Relaxed point defects in CaGa2O4 (Pna21)

Each is one defect in a periodic cell, named by the atoms that it adds and removes. Nearby atoms may have rearranged, and its site needn't be the most stable one. Unless it was free, the lattice is the bulk crystal's, which may come from another functional.

O in place of one Ga atom (Ca16Ga31O65, charge -2, atomic moments summing to 0.9 μB), loosely relaxed in r2SCAN:
112
Lattice="0 7.7285 9.1334 0 7.7285 -9.1334 -10.3291 7.7285 0" pbc="T T T"
Ga -6.421 13.718 -7.584
O -8.272 13.855 -7.517
O -4.626 10.113 -7.421
O -9.939 16.529 -7.407
O -3.042 7.954 -6.209
Ga -3.58 9.717 -5.973
Ga -9.023 13.081 -5.982
O -5.627 13.322 -5.965
O -0.466 5.873 -5.896
O -1.822 10.336 -5.926
Ca -6.396 11.553 -4.579
Ca -1.119 7.733 -4.533
O -4.203 10.561 -4.434
O -8.179 13.472 -4.368
O -3.083 13.564 -4.348
Ca -7.133 15.592 -4.285
O -9.353 16.232 -4.184
Ca -1.851 11.674 -4.12
O -4.786 7.903 -3.596
O -10.02 19.125 -3.566
O -10.027 11.413 -3.549
O -4.908 15.653 -3.516
Ga -4.192 6.26 -2.997
Ga -3.922 9.397 -2.996
Ga -9.127 9.912 -3
Ga -9.369 13.059 -3.004
Ga -4.259 14.028 -2.991
Ga -9.126 17.604 -3.042
O -2.065 9.358 -2.928
O -7.275 10.023 -2.9
O -7.262 17.818 -2.884
O -0.529 6.373 -2.751
O -5.641 12.844 -2.735
O -7.167 7.47 -1.735
O -2.051 11.858 -1.666
O -7.216 15.248 -1.673
O -2.063 4.063 -1.595
Ga -1.316 2.361 -1.395
Ga -1.612 5.866 -1.371
O -3.354 6.507 -1.376
Ga -6.487 9.172 -1.425
Ga -1.27 10.174 -1.422
O -8.509 12.852 -1.4
Ga -6.753 13.478 -1.403
Ga -1.613 13.653 -1.425
O -3.37 14.235 -1.394
Ga -6.5 16.942 -1.418
O -8.568 20.662 -1.357
O -9.867 9.559 -1.33
O -4.711 9.691 -1.35
O -4.702 17.408 -1.275
O -9.812 17.465 -1.284
Ca -9.089 7.565 -0.151
Ca -4.009 11.66 -0.076
Ca -3.999 3.819 0.015
Ca -9.164 15.531 -0.015
O -6.153 4.833 0.113
O -2.073 9.672 0.147
O -6.184 12.627 0.15
O -0.963 14.442 0.131
O -0.937 6.639 0.176
O -7.326 9.533 0.198
O -7.274 17.304 0.242
O -2.074 1.96 0.252
Ca -3.49 7.976 0.413
Ca -8.422 11.46 0.39
Ca -3.401 15.566 0.45
Ca -8.602 19.148 0.401
O -5.641 7.529 0.977
O -0.425 11.773 1.031
O -0.21 4.003 1.117
O -5.485 15.127 1.138
O -4.504 10.11 1.477
Ga -0.956 2.43 1.637
Ga -1.196 5.499 1.607
Ga -6.168 9.213 1.608
Ga -1.095 10.156 1.632
O -3.098 13.193 1.642
Ga -1.245 13.303 1.586
Ga -6.148 16.76 1.609
O -3.036 5.268 1.697
Ga -6.513 13.614 1.732
O -8.205 14.488 1.806
O -9.871 16.883 1.751
O -7.688 12.018 2.483
O -8.92 9.242 2.557
O -3.248 7.876 2.874
O -8.344 19.106 2.89
Ga -3.869 6.163 3.127
Ga -8.918 13.291 3.076
Ga -8.757 17.302 3.137
O -0.42 5.897 3.237
Ga -3.935 9.627 3.202
O -2.006 10.18 3.2
Ga -3.837 14.017 3.167
O -6.939 16.878 3.26
O -6.087 9.324 3.411
O -5.595 13.561 3.389
Ca -1.26 7.778 4.495
Ca -6.384 11.538 4.469
O -9.397 16.489 4.69
O -4.133 10.634 4.804
O -8.236 13.493 4.809
O -3.006 13.561 4.787
Ca -6.933 15.323 4.925
Ca -1.902 11.593 4.972
Ga -9.408 13.029 6.132
Ga -3.97 9.399 6.176
O -0.533 6.426 6.314
O -2.103 9.26 6.258
O -5.653 12.889 6.332
Ga -6.755 13.394 7.691

O in place of one Ga atom (Ca16Ga31O65, charge -4, atomic moments summing to 0.9 μB), relaxed in r2SCAN:
112
Lattice="0 7.7285 9.1334 0 7.7285 -9.1334 -10.3291 7.7285 0" pbc="T T T"
O -8.402 13.609 -7.63
O -4.8 10.229 -7.367
O -0.09 8.646 -6.996
O -3.109 8.089 -6.209
O -2.07 10.727 -6.07
Ga -3.679 9.845 -5.974
Ga -9.037 12.976 -5.991
O -5.609 13.347 -5.998
O -0.496 5.708 -5.87
Ca -0.911 7.835 -4.831
Ca -6.42 11.604 -4.571
O -4.293 10.603 -4.392
O -8.164 13.42 -4.408
O -3.099 13.592 -4.374
Ca -7.134 15.583 -4.358
Ca -1.841 11.726 -4.103
O -9.281 16.173 -4.028
O -9.99 19.087 -3.658
O -4.825 7.937 -3.608
O -10.009 11.388 -3.55
O -4.929 15.688 -3.45
Ga -4.193 6.304 -3.03
Ga -3.933 9.412 -3.003
O -2.068 9.416 -3
Ga -9.367 13.057 -3.042
Ga -4.251 14.058 -2.998
Ga -9.084 17.614 -3.007
O -0.562 6.324 -2.9
Ga -9.152 9.891 -2.924
O -7.297 9.996 -2.879
O -7.222 17.846 -2.88
O -5.639 12.878 -2.747
O -2.1 4.101 -1.659
O -7.222 7.486 -1.693
O -2.061 11.849 -1.645
O -7.219 15.252 -1.624
Ga -1.594 5.889 -1.465
O -3.294 6.609 -1.461
Ga -1.281 10.161 -1.456
O -8.49 20.473 -1.486
Ga -1.362 2.409 -1.364
Ga -6.49 9.159 -1.371
O -4.731 9.752 -1.378
O -8.5 12.848 -1.447
Ga -6.753 13.489 -1.41
Ga -1.58 13.64 -1.43
O -3.337 14.243 -1.413
Ga -6.486 16.942 -1.432
O -9.819 17.504 -1.269
O -4.707 17.452 -1.269
O -9.904 9.631 -1.241
Ca -4.016 11.636 -0.085
Ca -9.165 15.553 -0.048
Ca -4.068 3.861 0.055
O -0.881 6.597 0.098
O -2.051 9.638 0.125
O -6.167 12.632 0.131
O -0.937 14.424 0.11
O -2.204 2.065 0.244
O -6.188 4.927 0.186
O -7.313 9.608 0.233
O -7.299 17.288 0.227
Ca -8.431 11.517 0.386
Ca -3.338 15.565 0.447
Ca -8.546 19.196 0.387
Ca -9.173 7.894 0.479
Ca -3.355 7.865 0.45
O -5.492 7.548 0.775
O -0.412 11.749 0.993
O -0.231 3.945 1.088
O -5.448 15.137 1.142
Ga -1.185 5.452 1.544
O -4.498 10.127 1.479
O -3.047 5.468 1.567
Ga -6.502 6.218 1.6
Ga -6.144 9.123 1.623
Ga -1.076 10.146 1.606
O -3.085 13.283 1.621
Ga -1.224 13.284 1.563
Ga -6.191 16.744 1.604
Ga -1.018 2.368 1.691
Ga -6.493 13.607 1.712
O -8.229 14.356 1.655
O -9.929 16.782 1.812
O -7.444 7.83 2.469
O -7.704 11.957 2.513
O -3.225 7.929 2.931
O -8.342 19.004 2.939
Ga -8.927 13.26 3.032
Ga -3.869 6.201 3.093
Ga -3.863 14.122 3.134
O -0.421 5.91 3.17
Ga -3.887 9.699 3.192
O -1.998 10.27 3.166
O -7.029 16.694 3.231
Ga -8.804 17.231 3.185
O -5.594 13.551 3.355
O -5.966 9.414 3.46
Ca -1.27 7.753 4.5
Ca -6.363 11.584 4.499
O -3.054 13.599 4.726
O -4.089 10.677 4.823
O -8.254 13.53 4.752
O -9.436 16.459 4.763
Ca -1.853 11.712 4.926
Ca -6.993 15.358 5.04
Ga -9.385 12.989 6.085
O -0.583 6.296 6.217
Ga -3.952 9.434 6.187
O -2.094 9.235 6.286
O -5.653 12.949 6.362
Ga -6.768 13.439 7.747

Ca in place of one O atom (Ca17Ga32O63, charge +2), loosely relaxed in r2SCAN:
112
Lattice="0 7.7285 9.1334 0 7.7285 -9.1334 -10.3291 7.7285 0" pbc="T T T"
Ga -6.369 13.701 -7.581
O -8.216 13.881 -7.547
O -4.676 10.315 -7.261
O -2.988 7.995 -6.24
O -0.418 5.929 -5.965
O -1.851 10.495 -6.017
Ga -8.985 13.135 -6.014
O -5.582 13.274 -5.98
Ga -3.557 9.74 -5.916
Ca -6.427 11.451 -4.805
Ca -1.066 7.768 -4.618
Ca -1.345 11.916 -4.402
O -8.197 13.581 -4.403
O -9.456 16.816 -4.379
O -4.325 10.247 -4.316
O -3.21 13.2 -4.34
Ca -7.091 15.527 -4.032
O -4.828 7.625 -3.819
O -9.984 11.478 -3.536
Ga -4.208 14.281 -3.168
Ga -4.157 6.056 -3.087
O -2.036 9.369 -2.973
Ga -9.303 13.096 -3.004
Ga -9.08 18.04 -2.989
Ga -3.809 8.834 -2.929
Ga -9.065 10.011 -2.95
O -7.204 10.106 -2.889
O -5.647 13.089 -2.914
O -7.204 17.763 -2.911
O -0.356 6.55 -2.775
Ca -4.01 11.599 -2.641
O -2.109 4.241 -1.685
O -3.222 6.925 -1.707
O -7.016 7.53 -1.723
O -2.011 11.801 -1.623
O -3.262 14.269 -1.612
O -7.118 15.263 -1.63
Ga -1.564 6.026 -1.511
Ga -1.518 13.606 -1.528
Ga -1.277 2.545 -1.411
Ga -6.423 9.248 -1.411
O -4.616 9.698 -1.427
Ga -1.299 10.073 -1.397
O -8.408 12.857 -1.423
Ga -6.672 13.478 -1.422
Ga -6.483 16.998 -1.374
O -9.838 9.679 -1.303
O -4.67 17.367 -1.269
O -9.816 17.472 -1.335
Ca -9.092 7.712 -0.051
Ca -9.103 15.492 -0.079
Ca -3.983 3.768 0.04
O -0.913 14.413 0.023
O -6.114 4.824 0.119
O -0.965 6.743 0.109
O -5.938 12.62 0.068
O -2.143 2.024 0.158
O -7.209 9.609 0.22
O -2.127 9.664 0.22
Ca -3.271 15.514 0.344
O -7.282 17.357 0.254
Ca -8.449 11.501 0.38
Ca -8.517 19.279 0.384
Ca -3.266 7.716 0.499
Ca -3.858 11.459 0.452
O -0.298 4.006 0.871
O -5.454 7.455 0.987
O -0.373 11.726 1.028
O -5.403 15.3 1.06
Ga -0.976 2.417 1.534
O -3.014 5.388 1.536
Ga -1.149 5.498 1.475
Ga -1.159 13.307 1.518
Ga -6.268 13.764 1.53
Ga -6.134 9.034 1.608
Ga -0.954 10.082 1.599
O -3.014 13.241 1.611
O -8.132 13.893 1.562
Ga -6.096 16.906 1.607
O -9.869 9.022 1.775
O -9.829 16.696 1.799
O -4.633 10.045 1.937
O -8.279 11.394 2.861
O -8.343 19.128 2.869
O -3.063 7.731 3.013
Ga -3.811 6.024 3.097
Ga -8.772 9.62 3.119
Ga -8.884 13.142 3.088
Ga -8.753 17.333 3.134
O -0.395 5.783 3.167
O -7.063 8.921 3.164
O -1.793 10.073 3.225
O -5.504 13.344 3.154
Ga -3.783 14.057 3.154
O -6.976 16.817 3.209
Ga -3.59 9.492 3.346
Ca -1.033 7.824 4.459
Ca -6.282 11.565 4.508
O -4.104 10.642 4.738
O -2.925 13.501 4.711
O -9.307 16.559 4.747
O -8.147 13.478 4.755
Ca -1.794 11.6 4.91
Ca -7.049 15.456 5.024
O -4.772 8.125 5.332
O -0.499 6.088 6.079
Ga -9.227 12.781 6.132
O -2.029 9.385 6.228
Ga -3.89 9.529 6.212
O -5.56 12.71 6.447
Ga -6.668 13.46 7.726
O -8.497 13.082 7.792

Ca in place of one O atom (Ca17Ga32O63, charge +4), loosely relaxed in r2SCAN:
112
Lattice="0 7.7285 9.1334 0 7.7285 -9.1334 -10.3291 7.7285 0" pbc="T T T"
O -8.228 13.88 -7.562
O -4.876 10.393 -7.244
O -3.24 7.988 -6.346
Ga -3.704 9.748 -5.992
O -1.938 10.328 -5.982
Ga -9.002 13.123 -6.022
O -0.446 5.916 -5.914
O -5.612 13.631 -5.903
Ca -1.36 7.782 -4.691
Ca -6.327 11.646 -4.663
O -4.233 10.628 -4.412
O -8.23 13.678 -4.417
Ca -2.002 11.726 -4.279
O -3.062 13.729 -4.308
Ca -6.558 15.221 -4.342
O -9.731 16.636 -4.281
O -10.001 11.393 -3.828
O -4.802 7.934 -3.593
O -7.202 9.959 -3.081
Ga -9.355 12.955 -3.138
Ca -9.075 18.774 -3.053
Ga -4.094 6.346 -2.995
O -2.166 9.364 -2.988
Ga -4.011 9.455 -2.964
Ga -9.075 10.013 -2.981
O -7.438 17.161 -3.032
O -5.736 13.029 -2.914
Ga -4.121 13.906 -2.802
O -4.871 15.598 -2.802
O -0.127 6.67 -2.657
Ga -9.055 15.931 -2.668
O -0.892 11.741 -2.205
O -7.42 7.396 -1.828
O -1.799 4.244 -1.728
O -8.44 12.351 -1.686
O -7.636 15.055 -1.576
O -3.131 6.635 -1.48
Ga -6.573 9.183 -1.515
Ga -1.238 10.001 -1.524
Ga -6.882 13.305 -1.509
Ga -6.474 16.73 -1.483
Ga -1.291 2.476 -1.409
Ga -1.388 6.011 -1.365
Ga -1.24 13.413 -1.425
O -9.852 17.056 -1.394
O -9.842 9.708 -1.319
O -4.803 9.71 -1.314
O -3.123 13.467 -1.332
O -4.884 17.731 -1.304
Ca -3.98 3.868 0.084
O -7.391 9.542 0.108
O -2.195 9.91 0.06
Ca -4.107 11.602 0.079
O -6.214 12.627 0.082
O -0.924 14.396 0.134
O -7.375 17.353 0.059
O -2.175 1.981 0.165
O -6.093 4.939 0.155
Ca -9.222 7.868 0.15
O -0.899 6.78 0.252
Ca -8.596 11.464 0.34
Ca -3.243 15.346 0.321
Ca -3.296 7.874 0.387
Ca -9.119 15.579 0.421
Ca -8.377 19.365 0.464
O -5.558 15.311 0.717
O -5.5 7.612 0.865
O -0.274 11.81 0.929
O -0.363 4.062 1.043
Ga -6.182 16.932 1.408
Ga -6.368 6.153 1.545
Ga -6.236 9.173 1.506
Ga -1.077 10.271 1.522
Ga -6.416 13.845 1.479
Ga -1.05 2.446 1.575
Ga -1.206 5.566 1.633
O -3.083 13.211 1.596
Ga -1.214 13.252 1.59
O -3.065 5.477 1.674
O -8.279 13.641 1.681
O -9.874 9.157 1.851
O -4.935 10.41 1.889
O -10.141 16.785 2.041
O -7.284 16.465 2.795
O -3.181 8.053 2.895
O -8.254 19.12 2.921
O -2.08 10.637 2.998
Ga -3.806 6.321 3.145
O -7.138 8.841 3.072
Ga -3.709 9.812 3.128
Ga -3.84 13.988 3.108
O -5.65 13.588 3.158
Ga -8.857 17.374 3.225
Ga -8.842 9.48 3.331
Ga -9.055 13.066 3.278
O -0.523 5.789 3.36
O -8.555 11.296 3.675
Ca -6.221 11.684 4.424
Ca -1.183 7.815 4.554
O -2.998 13.603 4.721
Ca -6.833 15.435 4.691
O -4.346 10.425 4.752
O -8.186 13.595 4.839
O -9.318 16.454 4.801
Ca -1.901 11.627 4.986
O -2.129 9.426 6.226
Ga -3.978 9.498 6.309
O -5.539 12.939 6.295
Ga -8.92 14.181 6.405
O -0.353 6.775 6.494
O -8.393 12.697 7.498
Ga -6.637 13.358 7.679

Ca in place of one O atom (Ca17Ga32O63, charge +3, atomic moments summing to 0.7 μB), relaxed in r2SCAN:
112
Lattice="0 7.7285 9.1334 0 7.7285 -9.1334 -10.3291 7.7285 0" pbc="T T T"
Ga -6.351 13.736 -7.579
O -8.211 13.837 -7.576
O -9.956 16.702 -7.288
O -4.802 10.413 -7.178
O -3.07 8.04 -6.244
O -1.943 10.555 -6.069
O -0.435 5.891 -5.962
Ga -8.992 13.116 -6.029
Ga -3.612 9.788 -5.923
O -5.583 13.405 -5.928
Ca -6.367 11.448 -4.861
Ca -1.134 7.752 -4.62
Ca -1.351 11.799 -4.367
O -3.108 13.275 -4.361
O -8.24 13.622 -4.432
O -9.843 17.308 -4.426
O -4.259 10.377 -4.257
Ca -6.824 15.301 -4.119
O -4.869 7.682 -3.693
O -9.926 11.456 -3.594
Ga -4.082 14.335 -3.183
Ga -4.155 6.087 -3.063
Ga -3.882 8.986 -2.968
Ga -9.032 9.999 -2.954
Ga -9.307 13.09 -3.026
O -5.632 13.231 -2.995
O -7.201 17.725 -2.981
O -2.06 9.174 -2.894
O -7.166 10.054 -2.888
Ga -9.024 17.93 -2.904
O -0.382 6.515 -2.791
Ca -4.079 11.721 -2.466
O -1.866 11.749 -1.878
O -2.027 4.155 -1.707
O -7.114 7.475 -1.672
O -7.132 15.279 -1.701
O -3.272 6.656 -1.55
O -3.248 14.118 -1.578
Ga -1.549 5.953 -1.492
O -8.376 12.85 -1.47
Ga -6.661 13.51 -1.466
Ga -1.465 13.548 -1.533
Ga -1.233 2.485 -1.411
Ga -6.439 9.183 -1.379
O -4.644 9.732 -1.386
Ga -1.341 10.018 -1.396
Ga -6.468 16.982 -1.403
O -9.778 9.706 -1.279
O -4.665 17.369 -1.258
O -9.837 17.486 -1.313
Ca -9.101 15.476 -0.06
Ca -9.097 7.757 0.027
O -5.897 12.637 0.002
O -0.884 14.376 0.008
Ca -3.946 3.786 0.058
O -6.053 4.854 0.134
O -0.927 6.714 0.111
O -2.144 1.992 0.15
O -7.239 9.578 0.246
O -2.193 9.71 0.232
O -7.297 17.35 0.208
Ca -8.462 11.482 0.305
Ca -3.253 15.475 0.321
Ca -8.508 19.257 0.431
Ca -3.266 7.686 0.466
Ca -3.973 11.406 0.651
O -0.278 3.99 0.909
O -5.457 7.522 1.025
O -0.375 11.713 0.984
O -5.415 15.332 0.971
Ga -1.011 2.417 1.541
O -3.003 5.391 1.546
Ga -1.139 5.49 1.493
Ga -1.153 13.283 1.51
Ga -6.262 13.79 1.471
O -8.122 13.892 1.505
Ga -0.978 10.091 1.603
O -3.011 13.258 1.597
Ga -6.124 16.912 1.581
Ga -6.232 9.034 1.7
O -9.869 16.69 1.824
O -4.851 10.145 2.208
O -8.201 11.374 2.773
O -8.322 19.106 2.882
O -3.041 7.784 2.954
Ga -8.87 13.09 3.004
Ga -3.776 6.068 3.092
Ga -8.852 9.677 3.135
O -5.495 13.368 3.093
Ga -3.777 14.065 3.135
O -0.361 5.749 3.184
O -7.244 8.793 3.204
O -1.862 10.178 3.194
O -7.004 16.742 3.178
Ga -8.768 17.317 3.154
Ga -3.605 9.501 3.424
Ca -1.025 7.791 4.434
Ca -6.203 11.552 4.42
O -8.106 13.414 4.681
O -2.932 13.579 4.712
O -4.03 10.716 4.813
O -9.297 16.52 4.765
Ca -1.759 11.664 4.909
Ca -7.057 15.437 5.023
O -4.615 8.189 5.299
O -0.441 6.152 6.095
Ga -9.173 12.966 6.101
O -1.975 9.299 6.249
Ga -3.81 9.599 6.26
O -5.592 12.733 6.368
O -8.422 12.861 7.731
Ga -6.629 13.417 7.72

Ca in place of one Ga atom (Ca17Ga31O64, charge -1), loosely relaxed in r2SCAN:
112
Lattice="0 7.7285 9.1334 0 7.7285 -9.1334 -10.3291 7.7285 0" pbc="T T T"
Ga -6.391 13.759 -7.567
O -8.246 13.879 -7.501
O -4.647 10.288 -7.344
O -3.043 8.002 -6.221
Ga -3.534 9.782 -5.977
O -1.803 10.474 -6.024
Ga -8.998 13.071 -5.981
O -0.453 5.83 -5.916
O -5.616 13.368 -5.931
Ca -6.337 11.529 -4.607
Ca -1.176 7.647 -4.526
O -4.148 10.556 -4.393
O -8.171 13.434 -4.36
O -3.071 13.547 -4.406
Ca -1.812 11.699 -4.109
Ca -7.102 15.468 -4.141
O -9.39 16.176 -4.059
O -9.876 18.983 -3.753
O -4.824 7.889 -3.579
O -9.968 11.365 -3.594
O -4.878 15.609 -3.588
Ga -4.213 6.239 -3.026
Ga -3.927 9.364 -2.98
Ga -9.098 9.878 -2.993
Ga -9.358 13.003 -3.007
Ga -4.232 13.983 -3.031
O -2.068 9.247 -2.893
O -7.242 9.97 -2.881
Ga -9.115 17.518 -2.854
O -0.582 6.231 -2.844
O -5.654 12.843 -2.765
O -7.266 17.762 -2.85
O -2.099 4.037 -1.707
O -2.081 11.769 -1.672
O -7.187 7.449 -1.648
O -7.181 15.232 -1.631
Ga -1.348 2.349 -1.463
O -8.513 20.469 -1.474
Ga -1.613 5.813 -1.397
O -3.369 6.434 -1.408
Ga -6.465 9.145 -1.37
Ga -1.367 10.081 -1.371
O -8.514 12.866 -1.393
Ga -6.746 13.442 -1.414
Ga -1.587 13.554 -1.437
O -3.331 14.189 -1.449
Ga -6.454 16.931 -1.392
O -9.89 9.582 -1.348
O -4.682 9.651 -1.307
O -4.675 17.406 -1.335
O -9.891 17.435 -1.189
Ca -3.99 3.837 -0.035
Ca -9.138 7.749 0.034
Ca -4.019 11.582 -0.011
Ca -9.142 15.492 -0.016
O -2.215 1.98 0.135
O -6.135 4.892 0.118
O -0.968 6.713 0.099
O -0.953 14.411 0.081
O -7.276 9.555 0.241
O -2.156 9.684 0.247
O -6.164 12.635 0.159
O -7.243 17.328 0.245
Ca -8.54 11.406 0.347
Ca -3.381 7.799 0.414
Ca -3.3 15.497 0.392
Ca -8.517 19.202 0.41
O -0.391 4.053 0.88
O -0.371 11.783 0.93
O -5.394 15.262 1.105
O -5.509 7.577 1.158
Ga -1.026 2.411 1.466
Ga -1.221 5.544 1.544
O -3.084 5.48 1.589
O -9.947 9.036 1.632
Ga -0.965 10.169 1.579
O -3.074 13.221 1.598
Ga -1.215 13.28 1.556
Ga -6.389 13.777 1.609
Ga -6.092 16.875 1.624
Ga -6.184 9.218 1.716
O -8.143 14.374 1.702
O -4.654 10.28 1.767
O -9.83 16.811 1.772
O -8.038 11.788 2.574
O -3.105 7.957 2.915
O -8.327 19.097 2.864
Ga -8.905 13.33 3.041
Ga -3.874 6.26 3.111
Ga -3.841 14.051 3.112
O -0.409 5.914 3.157
Ga -3.577 9.748 3.151
O -1.829 10.379 3.163
Ga -8.735 17.303 3.155
O -5.589 13.48 3.255
O -6.928 16.851 3.257
O -6.896 9.282 3.369
Ca -9.067 9.958 3.404
Ca -6.313 11.521 4.418
Ca -1.195 7.686 4.528
O -4.148 10.558 4.728
O -3.046 13.575 4.731
O -9.352 16.447 4.699
O -8.222 13.543 4.759
Ca -1.82 11.704 4.989
Ca -6.993 15.397 5.012
Ga -9.352 12.912 6.049
Ga -3.945 9.35 6.126
O -0.575 6.165 6.202
O -2.083 9.209 6.183
O -5.674 12.87 6.288
Ga -6.767 13.372 7.668

Ga in place of one O atom (Ca16Ga33O63, charge +1), loosely relaxed in r2SCAN:
112
Lattice="0 7.7285 9.1334 0 7.7285 -9.1334 -10.3291 7.7285 0" pbc="T T T"
O -8.182 13.88 -7.512
O -4.672 10.229 -7.392
O -3.17 7.94 -6.267
O -0.459 5.998 -5.974
Ga -3.592 9.742 -5.997
Ga -9.049 13.108 -6.041
O -1.779 10.211 -5.945
O -5.632 13.521 -5.872
Ca -1.382 7.731 -4.7
Ca -6.329 11.521 -4.622
O -4.157 10.602 -4.443
O -8.331 13.54 -4.386
O -3.051 13.549 -4.376
Ca -6.8 15.164 -4.372
Ca -1.834 11.664 -4.159
Ga -8.998 17.689 -3.769
O -4.811 7.941 -3.649
O -10.074 11.31 -3.607
O -4.784 15.64 -3.648
Ga -4.151 6.346 -3.01
O -2.046 9.302 -2.99
Ga -3.898 9.411 -3.014
Ga -9.093 9.863 -2.959
Ga -9.385 12.886 -3.044
Ga -4.211 14.007 -3.017
O -7.28 17.92 -2.957
O -10.18 18.907 -2.972
O -7.276 10.196 -2.865
O -5.816 13.103 -2.893
O -0.354 6.504 -2.681
Ga -9.472 15.779 -2.501
O -7.136 7.511 -1.845
O -1.992 4.134 -1.651
O -2.137 11.838 -1.672
O -7.528 15.293 -1.728
O -3.232 6.603 -1.454
Ga -6.44 9.195 -1.522
Ga -1.193 10.188 -1.523
Ga -6.666 17.011 -1.463
Ga -1.323 2.393 -1.404
O -4.677 9.725 -1.373
O -8.578 12.819 -1.419
Ga -6.857 13.497 -1.43
Ga -1.635 13.613 -1.437
O -3.382 14.245 -1.424
Ga -1.532 5.902 -1.32
O -9.866 9.618 -1.298
O -4.835 17.398 -1.339
O -10.063 16.817 -1.07
Ca -9.103 7.661 -0.058
Ca -3.989 3.809 -0.012
Ca -3.961 11.568 -0.038
O -6.096 4.892 0.112
O -7.245 9.473 0.126
O -2.107 9.844 0.145
O -6.228 12.655 0.101
O -0.984 14.458 0.093
O -2.146 1.978 0.205
Ca -8.567 11.269 0.216
O -7.355 17.328 0.244
O -0.969 6.668 0.27
Ca -3.235 7.911 0.399
Ca -3.387 15.539 0.411
Ca -9.184 15.473 0.469
Ca -8.382 19.336 0.486
O -0.334 4 0.978
O -5.379 7.509 1.001
O -0.232 11.832 1.006
O -5.552 15.24 0.983
Ga -6.097 9.127 1.517
Ga -0.985 10.237 1.546
Ga -1.222 13.293 1.526
Ga -0.938 2.359 1.563
Ga -1.249 5.432 1.638
Ga -6.325 6.054 1.554
O -3.081 13.182 1.585
Ga -6.401 13.722 1.608
Ga -6.153 16.861 1.587
O -3.096 5.338 1.689
O -9.701 9.13 1.691
O -4.657 10.241 1.737
O -8.134 14.241 2.023
O -9.991 16.785 2.052
O -8.013 11.547 2.481
O -3.044 7.965 2.897
O -8.307 19.134 2.944
Ga -8.644 9.844 3.049
Ga -3.829 6.281 3.132
O -6.986 8.956 3.105
Ga -3.588 9.743 3.142
O -1.922 10.528 3.086
Ga -8.952 13.015 3.14
Ga -3.825 13.943 3.122
O -6.947 16.846 3.243
O -0.437 5.677 3.298
O -5.598 13.467 3.271
Ga -8.747 17.354 3.264
Ca -1.132 7.667 4.535
Ca -6.281 11.572 4.543
O -4.187 10.553 4.722
O -2.972 13.603 4.756
Ca -6.975 15.165 4.831
O -9.273 16.385 4.786
O -8.245 13.149 4.865
Ca -1.956 11.579 5.036
O -2.113 9.323 6.23
Ga -3.984 9.388 6.175
O -0.516 6.306 6.298
Ga -9.406 12.884 6.28
O -5.584 12.937 6.321
Ga -6.698 13.472 7.681
O -8.494 13.003 7.851

Ga in place of one O atom (Ca16Ga33O63, charge +3), loosely relaxed in r2SCAN:
112
Lattice="0 7.7285 9.1334 0 7.7285 -9.1334 -10.3291 7.7285 0" pbc="T T T"
Ga -6.476 13.621 -7.589
O -8.301 13.693 -7.603
O -4.733 10.295 -7.263
O -9.87 16.698 -7.251
O -3.122 7.961 -6.277
Ga -9.076 13.002 -5.994
O -5.669 13.423 -5.963
O -0.486 5.87 -5.917
Ga -3.591 9.732 -5.937
O -1.824 10.313 -5.932
Ca -1.116 7.79 -4.651
Ca -6.376 11.545 -4.605
O -4.203 10.579 -4.395
O -8.305 13.438 -4.375
O -3.046 13.523 -4.357
O -9.153 16.486 -4.328
Ca -6.93 15.186 -4.23
Ca -1.827 11.635 -4.113
O -4.815 7.913 -3.651
O -4.815 15.646 -3.597
O -10.116 11.444 -3.5
O -9.972 19.128 -3.546
Ga -4.174 6.271 -3.211
Ga -3.938 9.4 -2.986
Ga -9.216 9.943 -3.008
O -7.354 10.087 -2.978
Ga -9.481 13.089 -2.987
Ga -4.207 14.007 -3.001
O -2.08 9.273 -2.92
O -5.765 13.024 -2.902
Ga -9.055 17.671 -2.927
O -0.654 6.439 -2.785
O -7.195 18.151 -2.626
O -7.24 15.314 -1.77
O -2.037 11.81 -1.676
O -2.184 4.122 -1.63
O -7.015 7.571 -1.632
Ga -6.565 9.407 -1.469
Ga -6.802 13.501 -1.466
O -3.286 14.222 -1.456
Ga -1.339 2.438 -1.399
Ga -1.713 5.884 -1.401
O -3.647 6.52 -1.395
O -4.756 9.743 -1.363
Ga -1.308 10.113 -1.428
O -8.6 13.014 -1.38
Ga -1.544 13.583 -1.405
O -9.889 9.644 -1.306
Ga -6.414 16.887 -1.341
O -9.838 17.377 -1.279
O -4.653 17.404 -1.299
Ga -5.608 6.558 -1.009
O -6.126 4.914 -0.12
Ca -9.21 15.383 -0.071
Ca -9.189 7.804 0.024
Ca -3.972 11.574 -0.031
Ca -3.907 3.703 0.082
O -1.1 6.688 0.146
O -6.16 12.637 0.06
O -0.946 14.453 0.134
O -2.125 1.996 0.229
O -7.327 9.626 0.202
O -2.134 9.686 0.175
O -7.224 17.384 0.234
Ca -8.491 11.585 0.403
Ca -3.312 15.526 0.374
Ca -3.197 7.81 0.583
Ca -8.711 18.978 0.569
O -5.529 7.369 0.783
O -5.513 15.281 0.922
O -0.324 4.015 1
O -0.461 11.778 0.983
Ga -6.121 9.076 1.473
O -3.107 13.182 1.541
Ga -6.413 13.797 1.514
Ga -0.954 2.392 1.612
O -3.103 5.372 1.627
Ga -1.239 5.48 1.592
Ga -1.036 10.139 1.584
Ga -1.254 13.313 1.567
O -8.273 13.839 1.604
Ga -6.135 16.864 1.63
O -4.638 10.111 1.709
O -9.799 16.88 1.662
O -3.206 7.868 2.91
O -8.239 11.318 2.889
O -8.336 19.03 2.927
Ga -3.851 13.999 3.029
O -6.974 8.795 3.052
Ga -9.015 13.027 3.137
O -0.461 5.834 3.23
Ga -3.856 6.142 3.155
Ga -8.685 9.532 3.164
Ga -3.64 9.651 3.192
O -1.869 10.219 3.188
O -5.613 13.456 3.157
O -7.054 16.601 3.177
Ga -8.794 17.226 3.164
Ca -6.302 11.615 4.322
Ca -1.203 7.652 4.622
O -3.038 13.502 4.641
O -4.243 10.551 4.708
O -8.164 13.431 4.73
O -9.437 16.466 4.725
Ca -1.902 11.587 4.974
Ca -7.045 15.366 5.049
O -2.079 9.343 6.212
Ga -3.935 9.389 6.155
Ga -9.241 12.982 6.199
O -0.337 6.384 6.435
O -5.72 13.037 6.402
Ga -7.177 12.242 7.318
